Relaxed structures from a DFT study of Cd on Al's site at the inversion domain boundary of the type IDB* on (10-10) in AlN (P63mc)

They can include metastable forms and reference structures, such as a clean host or a free molecule. Learned potentials proposed many of the starting structures, and made any amorphous part.

A guest at one site (Al167CdN168, charge -1), relaxed in r2SCAN:
336
Lattice="9.3213 0 0 0 9.9579 0 0 0 37.7299" pbc="T T T"
N 6.214 3.042 0.849
N 3.131 3.058 0.838
N 9.297 3.058 0.838
N 0.001 8.018 0.847
N 3.105 8.018 0.847
Al 3.111 9.928 0.821
Al 9.317 9.928 0.821
Al 3.119 4.939 0.851
Al 6.214 4.943 0.865
Al 9.309 4.939 0.851
N 6.214 8.024 0.854
Al 6.214 9.925 0.863
N 1.553 0.648 1.492
Al 1.553 2.48 1.729
N 1.553 5.486 1.719
Al 1.553 7.383 1.743
N 4.658 0.548 1.752
N 7.77 0.548 1.752
Al 4.66 2.451 1.759
Al 7.768 2.451 1.759
N 4.663 5.541 1.755
N 7.765 5.541 1.755
Al 4.656 7.44 1.762
Al 7.772 7.44 1.762
N 4.678 3.057 3.541
N 7.75 3.057 3.541
Cd 1.554 9.899 3.543
N 1.553 3.046 3.552
Al 4.673 4.938 3.555
Al 7.755 4.938 3.555
Al 1.553 4.972 3.557
N 1.553 7.717 3.552
N 4.657 8.016 3.556
N 7.771 8.016 3.556
Al 4.67 9.928 3.572
Al 7.758 9.928 3.572
Al 6.214 2.433 4.442
Al 6.214 7.434 4.447
N 6.214 0.543 4.458
Al 3.126 2.475 4.462
Al 9.301 2.475 4.462
N 3.135 5.482 4.477
N 6.214 5.538 4.462
N 9.293 5.482 4.477
Al 3.118 7.377 4.455
Al 9.31 7.377 4.455
N 3.307 0.644 4.587
N 9.121 0.644 4.587
N 6.214 3.038 6.253
N 3.108 3.058 6.284
N 9.32 3.058 6.284
Al 3.112 4.931 6.273
Al 6.214 4.932 6.255
Al 9.316 4.931 6.273
N 3.112 8.021 6.251
N 6.214 8.027 6.252
N 9.316 8.021 6.251
Al 3.132 9.921 6.278
Al 6.214 9.921 6.259
Al 9.295 9.921 6.278
N 1.553 0.529 7.143
Al 4.661 2.443 7.123
Al 7.767 2.444 7.122
Al 1.553 2.451 7.119
N 1.553 5.531 7.131
N 4.668 5.523 7.137
N 7.76 5.523 7.137
Al 1.553 7.45 7.109
Al 4.663 7.444 7.117
Al 7.765 7.444 7.117
N 4.68 0.525 7.18
N 7.748 0.525 7.18
Al 1.553 0.637 9.009
Al 4.668 0.642 9.029
Al 7.76 0.642 9.029
N 1.553 2.556 9.016
N 4.663 2.563 9.02
N 7.765 2.563 9.02
Al 1.553 5.626 8.999
Al 4.662 5.62 9.005
Al 7.765 5.62 9.005
N 1.553 7.545 9.007
N 4.661 7.54 9.012
N 7.766 7.54 9.012
N 0 0.056 9.895
N 3.106 0.056 9.895
N 6.214 0.053 9.912
Al 0 3.146 9.862
Al 3.106 3.146 9.862
Al 6.214 3.148 9.869
N 0.001 5.037 9.882
N 3.105 5.037 9.882
N 6.214 5.037 9.889
Al -0.001 8.126 9.862
Al 3.107 8.126 9.862
Al 6.214 8.124 9.868
Al 0.001 0.658 11.675
Al 3.106 0.658 11.675
Al 6.214 0.659 11.685
N 0 2.556 11.678
N 3.106 2.556 11.678
N 6.214 2.556 11.682
Al 0 5.636 11.667
Al 3.106 5.636 11.667
Al 6.214 5.637 11.672
N 0 7.533 11.675
N 3.107 7.533 11.675
N 6.214 7.532 11.679
N 1.553 0.065 12.576
N 4.658 0.065 12.578
N 7.77 0.065 12.578
Al 1.553 3.144 12.56
Al 4.659 3.144 12.561
Al 7.768 3.144 12.561
N 1.553 5.045 12.57
N 4.659 5.045 12.571
N 7.768 5.045 12.571
Al 1.553 8.123 12.559
Al 4.659 8.123 12.56
Al 7.768 8.123 12.56
Al 1.553 0.657 14.358
Al 4.659 0.657 14.36
Al 7.768 0.657 14.36
N 1.553 2.556 14.364
N 4.66 2.556 14.366
N 7.768 2.556 14.366
Al 1.553 5.636 14.354
Al 4.66 5.636 14.355
Al 7.768 5.636 14.355
N 1.553 7.535 14.363
N 4.66 7.535 14.364
N 7.768 7.535 14.364
N 0 0.067 15.261
N 3.106 0.067 15.261
N 6.214 0.067 15.26
Al 0 3.146 15.251
Al 3.106 3.146 15.251
Al 6.214 3.146 15.251
N 0 5.046 15.258
N 3.106 5.046 15.258
N 6.214 5.046 15.257
Al 0 8.125 15.251
Al 3.106 8.125 15.251
Al 6.214 8.125 15.251
Al 0 0.657 17.046
Al 3.106 0.657 17.046
Al 6.214 0.657 17.046
Al 0 5.636 17.044
Al 3.106 5.636 17.044
Al 6.214 5.636 17.044
N 0 2.556 17.051
N 3.106 2.556 17.051
N 6.214 2.556 17.051
N 0 7.535 17.05
N 3.106 7.535 17.05
N 6.214 7.535 17.05
N 1.553 0.067 17.946
N 4.66 0.067 17.945
N 7.767 0.067 17.945
Al 1.553 3.146 17.94
Al 4.66 3.146 17.94
Al 7.767 3.146 17.94
N 1.553 5.046 17.944
N 4.66 5.046 17.944
N 7.767 5.046 17.944
Al 1.553 8.125 17.94
Al 4.66 8.125 17.94
Al 7.767 8.125 17.94
Al 1.553 0.656 19.734
Al 4.66 0.656 19.734
Al 7.767 0.656 19.734
N 1.553 2.555 19.737
N 4.66 2.555 19.736
N 7.767 2.555 19.736
Al 1.553 5.635 19.733
Al 4.66 5.635 19.733
Al 7.767 5.635 19.733
N 1.553 7.534 19.736
N 4.66 7.534 19.736
N 7.767 7.534 19.736
N -0.001 0.065 20.631
N 3.107 0.065 20.631
N 6.214 0.065 20.631
Al -0.001 3.145 20.628
Al 3.107 3.145 20.628
Al 6.214 3.145 20.628
N -0.001 5.044 20.63
N 3.107 5.044 20.63
N 6.214 5.044 20.63
Al -0.001 8.124 20.628
Al 3.107 8.124 20.628
Al 6.214 8.124 20.628
Al 0 0.652 22.424
Al 3.107 0.652 22.424
Al 6.214 0.652 22.424
N 0 2.553 22.422
N 3.107 2.553 22.422
N 6.214 2.553 22.422
Al 0 5.631 22.424
Al 3.107 5.631 22.424
Al 6.214 5.631 22.424
N 0 7.532 22.422
N 3.107 7.532 22.422
N 6.214 7.532 22.422
N 1.553 0.063 23.316
N 4.66 0.063 23.316
N 7.767 0.063 23.316
Al 1.553 3.145 23.312
Al 4.66 3.145 23.312
Al 7.767 3.145 23.312
N 1.553 5.042 23.316
N 4.66 5.042 23.316
N 7.767 5.042 23.316
Al 1.553 8.124 23.312
Al 4.66 8.124 23.312
Al 7.767 8.124 23.312
Al 1.553 0.653 25.117
Al 4.66 0.653 25.118
Al 7.767 0.653 25.118
N 1.553 2.543 25.104
N 4.66 2.543 25.105
N 7.767 2.543 25.105
Al 1.553 5.632 25.118
Al 4.66 5.632 25.118
Al 7.767 5.632 25.118
N 1.553 7.522 25.104
N 4.66 7.522 25.104
N 7.767 7.522 25.104
N 0 0.068 25.976
N 3.107 0.068 25.976
N 6.214 0.068 25.976
Al 0 3.128 25.975
Al 3.107 3.128 25.975
Al 6.214 3.128 25.975
N 0 5.048 25.977
N 3.107 5.048 25.977
N 6.214 5.048 25.977
Al 0 8.106 25.974
Al 3.107 8.106 25.974
Al 6.214 8.106 25.974
N 0 3.027 27.849
N 3.106 3.027 27.849
N 6.214 3.027 27.849
N 0 8.006 27.849
N 3.106 8.006 27.849
N 6.214 8.006 27.849
Al 0 4.947 27.861
Al 3.107 4.947 27.861
Al 6.214 4.947 27.861
Al 0 9.926 27.859
Al 3.106 9.926 27.859
Al 6.214 9.926 27.859
N 1.553 0.554 28.72
N 4.66 0.554 28.718
N 7.768 0.554 28.718
Al 1.553 2.444 28.718
Al 4.66 2.444 28.717
Al 7.768 2.444 28.717
N 1.553 5.533 28.722
N 4.66 5.533 28.721
N 7.768 5.533 28.721
Al 1.553 7.423 28.718
Al 4.66 7.422 28.717
Al 7.768 7.422 28.717
N 1.553 3.036 30.51
N 4.66 3.036 30.509
N 7.768 3.037 30.509
Al 1.553 4.933 30.525
Al 4.66 4.933 30.524
Al 7.768 4.933 30.524
N 1.553 8.015 30.51
N 4.66 8.015 30.509
N 7.768 8.015 30.509
Al 1.553 9.912 30.523
Al 4.659 9.912 30.52
Al 7.769 9.912 30.52
N 0 0.547 31.402
N 3.107 0.547 31.402
N 6.214 0.548 31.395
Al 0 2.448 31.413
Al 3.107 2.448 31.413
Al 6.214 2.448 31.41
N 0 5.526 31.406
N 3.107 5.526 31.406
N 6.214 5.526 31.403
Al 0 7.427 31.413
Al 3.107 7.427 31.413
Al 6.214 7.426 31.41
N 0 3.038 33.198
N 3.107 3.038 33.198
N 6.214 3.039 33.193
Al 0 4.937 33.211
Al 3.107 4.937 33.211
Al 6.214 4.937 33.207
N -0.001 8.017 33.198
N 3.107 8.017 33.198
N 6.214 8.016 33.193
Al -0.001 9.917 33.206
Al 3.107 9.917 33.206
Al 6.214 9.915 33.195
N 4.667 0.549 34.078
N 7.761 0.549 34.078
N 1.553 0.55 34.084
Al 1.553 2.449 34.106
Al 4.662 2.449 34.102
Al 7.766 2.449 34.102
N 1.553 5.528 34.095
N 4.662 5.528 34.091
N 7.766 5.528 34.091
Al 1.553 7.429 34.106
Al 4.662 7.427 34.102
Al 7.766 7.427 34.102
N 1.553 3.039 35.89
N 4.664 3.043 35.881
N 7.764 3.043 35.881
Al 1.553 4.939 35.902
Al 4.662 4.94 35.897
Al 7.766 4.94 35.897
N 1.553 8.022 35.886
N 4.666 8.017 35.883
N 7.762 8.017 35.883
Al 1.553 9.925 35.894
Al 4.672 9.917 35.88
Al 7.756 9.917 35.88
N 3.131 0.549 36.739
N 9.298 0.549 36.739
N 6.214 0.551 36.781
Al 3.112 2.445 36.794
Al 9.316 2.445 36.794
Al 6.214 2.453 36.795
N 3.111 5.536 36.777
N 6.214 5.531 36.789
N 9.317 5.536 36.777
Al 3.109 7.434 36.792
Al 6.214 7.43 36.8
Al 9.319 7.434 36.793

A guest at one site (Al167CdN168, charge -1), relaxed in r2SCAN:
336
Lattice="9.3213 0 0 0 9.9579 0 0 0 37.7299" pbc="T T T"
N -0.001 3.051 0.861
N 3.124 3.062 0.85
N 6.196 3.062 0.85
Al 3.119 4.943 0.863
Al 6.201 4.943 0.863
Al -0.001 4.976 0.865
N -0.001 7.722 0.862
N 3.103 8.021 0.866
N 6.217 8.021 0.866
Cd -0.001 9.904 0.851
Al 3.116 9.932 0.88
Al 6.204 9.932 0.88
N 4.66 0.549 1.767
Al 4.66 2.441 1.755
Al 1.573 2.482 1.776
Al 7.747 2.482 1.776
N 1.581 5.489 1.786
N 4.66 5.545 1.771
N 7.739 5.489 1.786
Al 1.563 7.386 1.769
Al 4.66 7.443 1.763
Al 7.757 7.386 1.769
N 1.754 0.649 1.895
N 7.567 0.649 1.895
N 4.66 3.039 3.563
N 1.553 3.059 3.594
N 7.767 3.059 3.594
Al 1.557 4.941 3.576
Al 4.66 4.943 3.559
Al 7.763 4.941 3.576
N 1.558 8.019 3.566
N 4.66 8.027 3.567
N 7.762 8.019 3.566
Al 1.579 9.932 3.583
Al 4.66 9.934 3.564
Al 7.741 9.932 3.583
Al -0.001 7.437 4.445
N -0.001 0.548 4.476
N 3.125 0.549 4.513
N 6.195 0.549 4.512
Al -0.001 2.446 4.453
Al 3.107 2.441 4.456
Al 6.213 2.441 4.456
N -0.001 5.541 4.47
N 3.114 5.535 4.474
N 6.206 5.535 4.474
Al 3.109 7.433 4.453
Al 6.211 7.433 4.453
N -0.001 3.045 6.266
N 3.11 3.046 6.267
N 6.21 3.046 6.267
Al -0.001 4.936 6.256
Al 3.109 4.935 6.261
Al 6.211 4.935 6.261
N -0.001 8.025 6.26
N 3.108 8.021 6.266
N 6.212 8.021 6.266
Al -0.001 9.916 6.261
Al 3.113 9.912 6.281
Al 6.207 9.912 6.281
N 1.552 0.536 7.144
N 7.768 0.536 7.144
Al 1.554 2.457 7.119
Al 4.66 2.455 7.125
Al 7.766 2.457 7.119
N 1.553 5.517 7.134
N 4.66 5.516 7.14
N 7.767 5.517 7.134
Al 1.552 7.437 7.116
Al 4.66 7.434 7.122
Al 7.768 7.437 7.116
N 4.66 0.534 7.162
Al 1.552 0.638 9.009
Al 4.66 0.641 9.02
Al 7.768 0.638 9.009
N 1.553 2.558 9.012
N 4.66 2.56 9.018
N 7.767 2.558 9.012
Al 1.553 5.616 9.003
Al 4.66 5.615 9.008
Al 7.767 5.616 9.003
N 1.553 7.536 9.009
N 4.66 7.535 9.013
N 7.767 7.536 9.009
N -0.001 0.052 9.887
N 3.104 0.052 9.89
N 6.216 0.052 9.89
Al -0.001 3.142 9.863
Al 3.105 3.143 9.866
Al 6.215 3.143 9.865
N -0.001 5.032 9.882
N 3.105 5.032 9.884
N 6.215 5.032 9.884
Al -0.001 8.121 9.862
Al 3.106 8.12 9.863
Al 6.214 8.12 9.863
Al -0.001 0.654 11.671
Al 3.105 0.654 11.673
Al 6.215 0.654 11.673
N -0.001 2.551 11.673
N 3.106 2.551 11.675
N 6.214 2.551 11.675
Al -0.001 5.633 11.668
Al 3.106 5.633 11.669
Al 6.214 5.633 11.669
N -0.001 7.53 11.672
N 3.106 7.53 11.673
N 6.214 7.53 11.673
N 1.552 0.062 12.57
N 4.66 0.062 12.569
N 7.768 0.062 12.57
Al 1.552 3.14 12.559
Al 4.66 3.14 12.559
Al 7.767 3.14 12.559
N 1.552 5.041 12.567
N 4.66 5.041 12.567
N 7.767 5.041 12.567
Al 1.552 8.119 12.558
Al 4.66 8.119 12.558
Al 7.767 8.119 12.558
Al 1.552 0.653 14.355
Al 4.66 0.653 14.355
Al 7.767 0.653 14.355
N 1.553 2.553 14.36
N 4.66 2.553 14.36
N 7.767 2.553 14.36
Al 1.553 5.632 14.354
Al 4.66 5.632 14.354
Al 7.767 5.632 14.354
N 1.553 7.532 14.359
N 4.66 7.532 14.359
N 7.767 7.532 14.359
Al -0.001 3.143 15.25
Al 3.106 3.143 15.249
Al 6.214 3.143 15.249
Al -0.001 8.122 15.249
Al 3.106 8.122 15.249
Al 6.213 8.122 15.249
N -0.001 0.063 15.255
N 3.106 0.063 15.254
N 6.214 0.063 15.254
N -0.001 5.042 15.254
N 3.106 5.042 15.253
N 6.213 5.043 15.253
Al -0.001 0.654 17.043
Al 3.106 0.654 17.043
Al 6.213 0.654 17.043
N -0.001 2.553 17.046
N 3.106 2.553 17.046
N 6.213 2.553 17.046
Al -0.001 5.633 17.042
Al 3.106 5.633 17.042
Al 6.213 5.633 17.042
N -0.001 7.532 17.046
N 3.106 7.532 17.045
N 6.213 7.532 17.045
N 1.553 0.064 17.94
N 4.66 0.064 17.94
N 7.767 0.064 17.94
Al 1.553 3.143 17.938
Al 4.66 3.143 17.938
Al 7.767 3.143 17.938
N 1.553 5.043 17.94
N 4.66 5.043 17.94
N 7.767 5.043 17.94
Al 1.553 8.122 17.938
Al 4.66 8.122 17.938
Al 7.767 8.122 17.938
Al 1.553 0.653 19.732
Al 4.66 0.653 19.732
Al 7.767 0.653 19.732
N 1.553 2.553 19.732
N 4.66 2.553 19.732
N 7.767 2.553 19.732
Al 1.553 5.632 19.732
Al 4.66 5.632 19.732
Al 7.767 5.632 19.732
N 1.553 7.532 19.731
N 4.66 7.532 19.731
N 7.767 7.532 19.731
N -0.001 0.063 20.625
N 3.106 0.063 20.626
N 6.213 0.063 20.626
Al -0.001 3.142 20.626
Al 3.106 3.142 20.627
Al 6.213 3.142 20.627
N -0.001 5.042 20.626
N 3.106 5.042 20.626
N 6.213 5.042 20.626
Al -0.001 8.121 20.626
Al 3.106 8.121 20.626
Al 6.213 8.121 20.626
Al 3.106 0.65 22.422
Al 6.214 0.65 22.422
Al -0.001 0.65 22.421
N -0.001 2.551 22.417
N 3.106 2.551 22.418
N 6.214 2.551 22.418
Al -0.001 5.629 22.422
Al 3.106 5.629 22.422
Al 6.214 5.629 22.422
N -0.001 7.53 22.417
N 3.106 7.53 22.417
N 6.214 7.53 22.417
N 1.553 0.061 23.311
N 4.66 0.061 23.311
N 7.767 0.061 23.311
Al 1.553 3.143 23.311
Al 4.66 3.143 23.311
Al 7.767 3.143 23.311
N 1.553 5.04 23.312
N 4.66 5.04 23.312
N 7.767 5.04 23.312
Al 1.553 8.122 23.31
Al 4.66 8.122 23.31
Al 7.767 8.122 23.31
Al 1.552 0.651 25.115
Al 4.66 0.651 25.115
Al 7.768 0.651 25.115
N 1.553 2.541 25.1
N 4.66 2.541 25.101
N 7.767 2.541 25.1
Al 1.553 5.63 25.116
Al 4.66 5.63 25.116
Al 7.767 5.63 25.116
N 1.552 7.52 25.1
N 4.66 7.52 25.1
N 7.768 7.52 25.1
N -0.001 0.066 25.972
N 3.106 0.066 25.97
N 6.214 0.066 25.97
Al -0.001 3.126 25.974
Al 3.106 3.126 25.973
Al 6.214 3.126 25.973
N -0.001 5.046 25.973
N 3.106 5.046 25.972
N 6.214 5.046 25.973
Al -0.001 8.105 25.974
Al 3.106 8.104 25.972
Al 6.214 8.104 25.972
N -0.001 3.027 27.846
N 3.106 3.027 27.845
N 6.215 3.027 27.845
N -0.001 8.005 27.846
N 3.106 8.005 27.844
N 6.214 8.005 27.844
Al -0.001 4.947 27.861
Al 3.106 4.947 27.859
Al 6.214 4.947 27.859
Al -0.001 9.926 27.858
Al 3.105 9.926 27.855
Al 6.215 9.926 27.855
N 1.553 0.555 28.714
N 4.66 0.555 28.707
N 7.767 0.555 28.714
Al 1.553 2.444 28.718
Al 4.66 2.444 28.715
Al 7.767 2.444 28.718
N 1.553 5.534 28.719
N 4.66 5.533 28.716
N 7.767 5.534 28.719
Al 1.553 7.423 28.718
Al 4.66 7.422 28.714
Al 7.767 7.423 28.718
N 1.553 3.039 30.508
N 4.66 3.04 30.503
N 7.767 3.039 30.508
Al 1.553 4.935 30.525
Al 4.66 4.935 30.521
Al 7.767 4.935 30.525
N 1.553 8.017 30.507
N 4.66 8.016 30.502
N 7.767 8.017 30.507
Al 1.554 9.915 30.521
Al 4.66 9.913 30.509
Al 7.767 9.915 30.521
N -0.001 0.551 31.394
N 3.113 0.551 31.387
N 6.207 0.551 31.387
Al -0.001 2.451 31.415
Al 3.108 2.451 31.41
Al 6.212 2.451 31.41
N -0.001 5.53 31.404
N 3.108 5.529 31.401
N 6.212 5.529 31.401
Al -0.001 7.431 31.414
Al 3.108 7.429 31.411
Al 6.212 7.429 31.411
N -0.001 3.041 33.2
N 3.11 3.045 33.191
N 6.21 3.045 33.191
Al -0.001 4.941 33.213
Al 3.108 4.942 33.208
Al 6.212 4.942 33.208
N -0.001 8.024 33.196
N 3.112 8.019 33.193
N 6.208 8.019 33.193
Al -0.001 9.927 33.204
Al 3.118 9.918 33.19
Al 6.202 9.918 33.19
N 1.577 0.552 34.049
N 7.744 0.552 34.049
N 4.66 0.554 34.091
Al 1.558 2.448 34.103
Al 7.762 2.448 34.103
Al 4.66 2.456 34.105
N 1.557 5.539 34.087
N 4.66 5.534 34.098
N 7.764 5.539 34.087
Al 1.555 7.437 34.102
Al 4.66 7.433 34.109
Al 7.765 7.437 34.102
N 4.66 3.046 35.889
N 1.577 3.062 35.878
N 7.743 3.062 35.878
Al 1.565 4.943 35.89
Al 4.66 4.947 35.905
Al 7.755 4.943 35.89
N 1.552 8.022 35.887
N 4.66 8.028 35.894
N 7.769 8.022 35.887
Al 1.557 9.932 35.861
Al 4.66 9.928 35.902
Al 7.763 9.932 35.861
N -0.001 0.652 36.531
N 3.105 0.553 36.791
N 6.216 0.553 36.791
Al -0.001 2.484 36.769
Al 3.106 2.455 36.799
Al 6.214 2.455 36.799
N -0.001 5.49 36.759
N 3.109 5.546 36.794
N 6.211 5.546 36.794
Al -0.001 7.388 36.783
Al 3.102 7.445 36.802
Al 6.218 7.445 36.802

A guest at one site (Al167CdN168, charge -1), relaxed in r2SCAN:
336
Lattice="9.3213 0 0 0 9.9579 0 0 0 37.7299" pbc="T T T"
N 0 3.041 0.86
N 3.107 3.041 0.861
N 6.214 3.04 0.861
Al 0 4.94 0.863
Al 3.107 4.94 0.864
Al 6.214 4.94 0.864
N 0 8.019 0.861
N 3.107 8.019 0.861
N 6.214 8.019 0.861
Al 0 9.919 0.863
Al 3.107 9.919 0.863
Al 6.214 9.919 0.863
N 1.553 0.551 1.754
N 4.661 0.551 1.754
N 7.768 0.551 1.754
Al 1.553 2.451 1.758
Al 4.661 2.451 1.758
Al 7.768 2.451 1.758
N 1.554 5.53 1.755
N 4.661 5.53 1.755
N 7.768 5.53 1.755
Al 1.554 7.43 1.759
Al 4.661 7.43 1.759
Al 7.768 7.429 1.759
N 1.553 3.042 3.546
N 4.661 3.042 3.547
N 7.768 3.042 3.546
N 1.553 8.021 3.547
N 4.661 8.021 3.547
N 7.768 8.021 3.547
Al 1.553 4.943 3.554
Al 4.661 4.943 3.554
Al 7.768 4.943 3.554
Al 1.553 9.922 3.553
Al 4.661 9.922 3.553
Al 7.768 9.922 3.553
N 0 0.553 4.44
N 3.107 0.553 4.438
N 6.215 0.553 4.438
Al 0 2.45 4.443
Al 3.107 2.45 4.442
Al 6.215 2.45 4.442
N 0 5.532 4.442
N 3.107 5.532 4.441
N 6.215 5.533 4.441
Al 0 7.429 4.444
Al 3.107 7.429 4.443
Al 6.215 7.429 4.443
N 0 3.052 6.23
N 3.106 3.053 6.228
N 6.216 3.053 6.228
Al 0 4.941 6.25
Al 3.106 4.942 6.248
Al 6.215 4.942 6.248
N 0 8.031 6.231
N 3.107 8.031 6.23
N 6.215 8.031 6.23
Al 0 9.92 6.248
Al 3.106 9.92 6.245
Al 6.215 9.92 6.245
N 1.554 0.548 7.099
N 7.768 0.548 7.099
N 4.661 0.55 7.092
Al 1.554 2.467 7.106
Al 4.661 2.469 7.101
Al 7.768 2.467 7.106
N 1.554 5.526 7.103
N 4.661 5.525 7.1
N 7.768 5.526 7.103
Al 1.554 7.445 7.108
Al 4.661 7.444 7.105
Al 7.768 7.445 7.108
Al 1.554 0.643 8.989
Al 4.661 0.645 8.977
Al 7.767 0.643 8.989
N 1.554 2.565 8.976
N 4.661 2.566 8.971
N 7.768 2.565 8.976
Al 1.554 5.623 8.994
Al 4.661 5.623 8.99
Al 7.768 5.623 8.994
N 1.553 7.543 8.978
N 4.661 7.541 8.973
N 7.768 7.543 8.978
N 0 0.056 9.84
N 3.114 0.056 9.833
N 6.208 0.056 9.833
Al 3.109 3.147 9.848
Al 6.213 3.147 9.848
N 3.109 5.036 9.847
N 6.213 5.036 9.847
Al 3.109 8.125 9.849
Al 6.213 8.125 9.849
Al 0 3.145 9.852
N 0 5.036 9.85
Al 0 8.125 9.854
Al 3.119 0.656 11.638
Al 6.203 0.656 11.638
N 0 2.547 11.639
N 3.113 2.553 11.636
N 6.209 2.553 11.636
N 0 7.53 11.643
N 3.111 7.526 11.634
N 6.211 7.526 11.634
Al 0 0.647 11.652
Al 0 5.633 11.661
Al 3.109 5.632 11.656
Al 6.212 5.632 11.656
N 1.577 0.061 12.492
N 4.661 0.059 12.534
N 7.744 0.061 12.492
Al 1.556 3.133 12.544
Al 7.766 3.133 12.544
N 1.557 5.032 12.53
N 4.661 5.037 12.541
N 7.764 5.032 12.53
Al 1.559 8.122 12.545
Al 4.661 8.114 12.547
Al 7.762 8.122 12.545
Al 4.661 3.137 12.551
Al 1.558 0.639 14.304
Al 4.661 0.642 14.346
Al 7.764 0.639 14.304
N 1.552 2.549 14.33
N 4.661 2.542 14.337
N 7.769 2.549 14.33
Al 1.566 5.628 14.334
Al 4.661 5.624 14.349
Al 7.756 5.628 14.334
N 1.577 7.508 14.321
N 4.661 7.525 14.332
N 7.744 7.508 14.321
N 0 9.918 14.974
N 3.105 0.059 15.234
N 6.216 0.059 15.234
Al 3.103 3.125 15.245
Al 6.219 3.125 15.245
Al 0 3.181 15.227
N 3.11 5.024 15.238
N 6.212 5.024 15.238
N 0 5.079 15.202
Al 0 8.085 15.212
Al 3.107 8.114 15.242
Al 6.214 8.114 15.242
Cd 0 0.665 17.024
N 3.104 2.548 17.039
N 6.217 2.548 17.039
N 0 2.847 17.035
Al 0 5.593 17.038
Al 3.119 5.626 17.036
Al 6.202 5.626 17.036
N 0 7.518 17.034
N 3.124 7.507 17.023
N 6.197 7.507 17.023
Al 3.117 0.638 17.053
Al 6.204 0.638 17.053
N 4.661 0.062 17.94
Al 4.661 3.125 17.937
Al 1.564 3.182 17.943
Al 7.757 3.182 17.943
N 4.661 5.024 17.945
Al 1.573 8.086 17.95
Al 4.661 8.127 17.929
Al 7.748 8.087 17.95
N 1.581 5.079 17.959
N 7.74 5.079 17.959
N 1.754 9.92 18.068
N 7.567 9.92 18.068
Al 4.661 0.635 19.736
N 1.558 2.549 19.74
N 4.661 2.541 19.741
N 7.763 2.549 19.739
Al 1.558 5.628 19.748
Al 4.661 5.626 19.731
Al 7.763 5.628 19.748
N 4.661 7.529 19.736
Al 1.579 0.638 19.755
Al 7.742 0.638 19.755
N 1.554 7.509 19.767
N 7.767 7.509 19.767
N 0 0.062 20.649
Al 0 3.128 20.623
Al 3.11 3.132 20.632
Al 6.211 3.132 20.632
N 0 5.027 20.643
N 3.114 5.032 20.647
N 6.207 5.032 20.647
Al 0 8.119 20.631
Al 3.107 8.124 20.633
Al 6.214 8.124 20.633
N 3.126 0.06 20.685
N 6.195 0.06 20.685
Al 0 0.647 22.43
Al 3.114 0.65 22.449
Al 6.207 0.65 22.449
N 0 2.549 22.437
N 3.109 2.552 22.443
N 6.212 2.552 22.443
Al 0 5.628 22.424
Al 3.109 5.628 22.429
Al 6.212 5.628 22.429
N 0 7.529 22.442
N 3.11 7.527 22.442
N 6.211 7.527 22.442
N 1.553 0.063 23.343
N 7.768 0.063 23.343
Al 1.552 3.145 23.316
Al 4.66 3.147 23.322
Al 7.769 3.145 23.316
N 1.553 5.042 23.334
N 4.66 5.042 23.34
N 7.768 5.042 23.334
Al 1.554 8.123 23.317
Al 4.66 8.124 23.323
Al 7.767 8.123 23.317
N 4.66 0.062 23.361
Al 1.552 0.658 25.128
Al 4.66 0.66 25.138
Al 7.769 0.658 25.128
N 1.553 2.548 25.125
N 4.66 2.549 25.13
N 7.768 2.548 25.125
Al 1.553 5.637 25.122
Al 4.66 5.638 25.126
Al 7.768 5.637 25.122
N 1.554 7.527 25.127
N 4.66 7.526 25.131
N 7.767 7.527 25.127
N 0 0.077 26.002
N 3.105 0.077 26.005
N 6.216 0.077 26.005
Al 0 3.135 25.982
Al 3.106 3.136 25.983
Al 6.215 3.136 25.983
N 0 5.055 25.997
N 3.106 5.055 25.998
N 6.215 5.055 25.998
Al 0 8.114 25.982
Al 3.106 8.114 25.985
Al 6.215 8.114 25.985
N 0 3.036 27.871
N 3.107 3.036 27.872
N 6.214 3.036 27.872
Al 0 4.956 27.867
Al 3.107 4.956 27.868
Al 6.214 4.956 27.868
N 0 8.014 27.872
N 3.107 8.014 27.874
N 6.214 8.014 27.874
Al 0 9.934 27.871
Al 3.106 9.934 27.873
Al 6.215 9.934 27.873
N 1.553 0.562 28.746
N 4.66 0.562 28.746
N 7.768 0.562 28.746
Al 1.553 2.452 28.726
Al 4.66 2.452 28.726
Al 7.768 2.452 28.726
N 1.553 5.54 28.744
N 4.66 5.54 28.743
N 7.768 5.54 28.744
Al 1.553 7.43 28.727
Al 4.66 7.43 28.727
Al 7.768 7.43 28.727
N 1.553 3.042 30.533
N 4.661 3.042 30.533
N 7.768 3.042 30.533
Al 1.553 4.939 30.532
Al 4.661 4.939 30.531
Al 7.768 4.939 30.532
N 1.553 8.021 30.533
N 4.661 8.021 30.533
N 7.768 8.021 30.533
Al 1.553 9.918 30.533
Al 4.661 9.918 30.533
Al 7.768 9.918 30.533
N 0 0.552 31.428
N 3.107 0.552 31.428
N 6.214 0.552 31.428
Al 0 2.453 31.421
Al 3.107 2.453 31.421
Al 6.214 2.453 31.421
N 0 5.531 31.427
N 3.107 5.531 31.427
N 6.214 5.531 31.427
Al 0 7.432 31.421
Al 3.107 7.432 31.421
Al 6.214 7.432 31.421
N 0 3.04 33.219
N 3.107 3.04 33.219
N 6.214 3.04 33.219
Al 0 4.94 33.216
Al 3.107 4.94 33.216
Al 6.214 4.94 33.216
N 0 8.019 33.219
N 3.107 8.019 33.219
N 6.214 8.019 33.219
Al 0 9.919 33.217
Al 3.107 9.919 33.217
Al 6.214 9.919 33.217
N 1.554 0.551 34.113
N 4.661 0.551 34.113
N 7.768 0.551 34.113
Al 1.554 2.45 34.111
Al 4.661 2.45 34.111
Al 7.768 2.45 34.111
N 1.554 5.53 34.113
N 4.661 5.53 34.113
N 7.768 5.53 34.113
Al 1.554 7.429 34.111
Al 4.661 7.429 34.111
Al 7.768 7.429 34.111
N 1.554 3.04 35.905
N 4.661 3.04 35.905
N 7.768 3.04 35.905
Al 1.554 4.939 35.904
Al 4.661 4.939 35.904
Al 7.768 4.939 35.904
N 1.554 8.019 35.905
N 4.661 8.019 35.905
N 7.768 8.019 35.905
Al 1.554 9.918 35.904
Al 4.661 9.918 35.904
Al 7.768 9.918 35.904
N 0 0.55 36.798
N 3.107 0.55 36.799
N 6.214 0.55 36.799
Al 0 2.45 36.8
Al 3.107 2.45 36.8
Al 6.214 2.45 36.8
N 0 5.529 36.799
N 3.107 5.529 36.799
N 6.214 5.529 36.799
Al 0 7.429 36.8
Al 3.107 7.429 36.8
Al 6.214 7.429 36.8
